Relaxed structures: Fm-3m Ca(100) on Fm-3m MgO(100)

5 cells of Ca(100) on 8 of MgO(100), with [031] along [001]; the film is strained by −4.7% and −4.7% in the plane and +6.6% along its normal. The learned potential PET-MAD placed the film on the substrate, for up to three pairs of terminations. DFT then relaxed up to 6 Å on each side of the interface, with the rest of the substrate held and the rest of the film rigid, and the same atoms of each slab alone.

The interface (Ca25Mg72O72), relaxed in r2SCAN+rVV10:
169
Lattice="5.9181 5.9181 0 -5.9181 5.9181 0 0 0 44.8" pbc="T T F"
O 1.477 1.479 6.635
O -1.482 4.438 6.635
O 1.477 4.438 6.635
O 4.436 4.438 6.635
O -1.482 7.397 6.635
O 1.477 7.398 6.635
O 4.436 7.397 6.635
O 1.477 10.357 6.635
Mg -0.003 2.959 6.651
Mg 2.956 2.959 6.651
Mg -2.962 5.918 6.651
Mg -0.003 5.918 6.651
Mg 2.956 5.918 6.651
Mg 5.915 5.918 6.651
Mg -0.003 8.877 6.651
Mg 2.956 8.877 6.651
Mg 1.477 1.479 8.739
Mg -1.482 4.439 8.739
Mg 1.477 4.439 8.739
Mg 4.436 4.439 8.739
Mg -1.482 7.397 8.739
Mg 1.477 7.397 8.739
Mg 4.436 7.397 8.739
Mg 1.477 10.357 8.739
O -0.003 2.958 8.758
O 2.956 2.959 8.758
O -2.962 5.918 8.758
O -0.003 5.918 8.758
O 2.956 5.918 8.758
O 5.915 5.918 8.758
O -0.003 8.877 8.758
O 2.956 8.877 8.758
Mg -0.002 2.959 10.834
Mg 2.957 2.959 10.834
Mg -2.961 5.918 10.834
Mg -0.002 5.918 10.834
Mg 2.957 5.918 10.834
Mg 5.916 5.918 10.834
Mg -0.002 8.877 10.834
Mg 2.957 8.877 10.834
O 1.478 1.479 10.851
O -1.481 4.438 10.851
O 1.478 4.438 10.851
O 4.437 4.438 10.851
O -1.481 7.397 10.851
O 1.478 7.397 10.851
O 4.437 7.397 10.851
O 1.478 10.356 10.851
O 0 0 12.934
Mg -1.48 1.48 12.934
Mg 1.48 1.48 12.934
O -2.959 2.959 12.934
O 0 2.959 12.934
O 2.959 2.959 12.934
Mg -4.439 4.439 12.934
Mg -1.48 4.439 12.934
Mg 1.479 4.439 12.934
Mg 4.439 4.439 12.934
O -2.959 5.918 12.934
O 0 5.918 12.934
O 2.959 5.918 12.934
Mg -1.48 7.398 12.934
Mg 1.479 7.398 12.934
O 0 8.877 12.934
Mg 0 0 15.026
O -1.48 1.48 15.026
O 1.48 1.48 15.026
Mg -2.959 2.959 15.026
Mg 0 2.959 15.026
Mg 2.959 2.959 15.026
O -4.439 4.439 15.026
O -1.48 4.439 15.026
O 1.479 4.439 15.026
O 4.439 4.439 15.026
Mg -2.959 5.918 15.026
Mg 0 5.918 15.026
Mg 2.959 5.918 15.026
O -1.48 7.398 15.026
O 1.479 7.398 15.026
Mg 0 8.877 15.026
O 0 0 17.119
Mg -1.48 1.48 17.119
Mg 1.48 1.48 17.119
O -2.959 2.959 17.119
O 0 2.959 17.119
O 2.959 2.959 17.119
Mg -4.439 4.439 17.119
Mg -1.48 4.439 17.119
Mg 1.479 4.439 17.119
Mg 4.439 4.439 17.119
O -2.959 5.918 17.119
O 0 5.918 17.119
O 2.959 5.918 17.119
Mg -1.48 7.398 17.119
Mg 1.479 7.398 17.119
O 0 8.877 17.119
Mg -0.001 0 19.223
Mg -2.958 2.959 19.231
Mg -0.008 2.954 19.224
O -4.432 4.438 19.231
O -1.48 4.431 19.228
O 1.473 4.438 19.219
O 4.439 4.444 19.214
Mg -2.956 5.91 19.223
Mg 0.001 5.917 19.222
Mg 2.956 5.925 19.223
O -4.442 7.392 19.22
O -1.475 7.393 19.215
O 1.483 7.402 19.23
O 4.433 7.401 19.229
Mg -2.959 8.876 19.209
Mg 0.008 8.88 19.222
O -0.008 0.009 21.325
Mg -1.48 4.425 21.343
Mg 1.469 4.432 21.311
Mg 4.438 4.447 21.301
O -2.939 5.892 21.335
O -0.004 5.905 21.327
O 2.951 5.939 21.326
Mg -4.439 7.384 21.313
Mg -1.469 7.394 21.304
O -2.962 8.873 21.264
O 0.018 8.887 21.312
O -0.03 2.948 21.35
O -2.943 2.964 21.401
Mg -4.424 4.439 21.358
Mg 1.483 7.415 21.354
Mg 4.423 7.4 21.353
Mg -2.948 8.867 23.304
O 1.484 4.408 23.374
O 4.413 4.436 23.356
Mg 0.02 5.937 23.411
Mg 2.915 5.862 23.421
O -4.418 7.39 23.371
O -1.471 7.415 23.359
Mg -0.046 8.913 23.413
Mg -0.003 11.821 23.416
Mg 0.064 2.914 23.464
O -4.438 4.478 23.497
Mg -2.933 5.972 23.454
O 1.443 7.409 23.494
O 4.417 7.348 23.635
Mg 2.923 8.883 23.606
O -1.421 4.438 23.689
Ca -0.99 4.419 26.163
Ca 4.193 6.89 26.249
Ca -4.387 5.269 26.514
Ca 0.662 7.684 26.507
Ca 2.812 3.171 26.64
Ca 0.46 1.928 29.253
Ca -3.054 3.079 29.254
Ca 1.645 5.455 29.287
Ca -1.91 6.638 29.26
Ca -0.731 10.199 29.297
Ca 2.832 3.09 32.142
Ca -0.719 4.273 32.142
Ca -4.27 5.457 32.142
Ca 4.015 6.64 32.142
Ca 0.465 7.824 32.142
Ca 0.461 1.907 35.062
Ca -3.09 3.09 35.062
Ca 1.645 5.458 35.062
Ca -1.906 6.641 35.062
Ca -0.723 10.192 35.062
Ca 2.829 3.091 37.9
Ca -0.722 4.274 37.9
Ca -4.273 5.458 37.9
Ca 4.013 6.641 37.9
Ca 0.462 7.825 37.9

The strained slab of Fm-3m Ca(100) alone (Ca25), relaxed in r2SCAN+rVV10:
25
Lattice="5.9181 5.9181 0 -5.9181 5.9181 0 0 0 25.6" pbc="T T F"
Ca 2.837 3.073 7.042
Ca -0.714 4.255 7.046
Ca -4.26 5.439 7.047
Ca 4.025 6.623 7.046
Ca 0.472 7.808 7.047
Ca 0.472 1.889 9.885
Ca 1.654 5.439 9.884
Ca -1.895 6.625 9.886
Ca 2.838 8.991 9.888
Ca -0.714 10.175 9.885
Ca 2.842 3.073 12.8
Ca -0.709 4.257 12.8
Ca -4.26 5.44 12.8
Ca 4.025 6.624 12.8
Ca 0.474 7.807 12.8
Ca 0.471 1.89 15.72
Ca 1.654 5.441 15.72
Ca -1.896 6.625 15.72
Ca 2.838 8.992 15.72
Ca -0.713 10.175 15.72
Ca 2.839 3.074 18.558
Ca -0.712 4.258 18.558
Ca -4.263 5.441 18.558
Ca 4.022 6.625 18.558
Ca 0.471 7.809 18.558
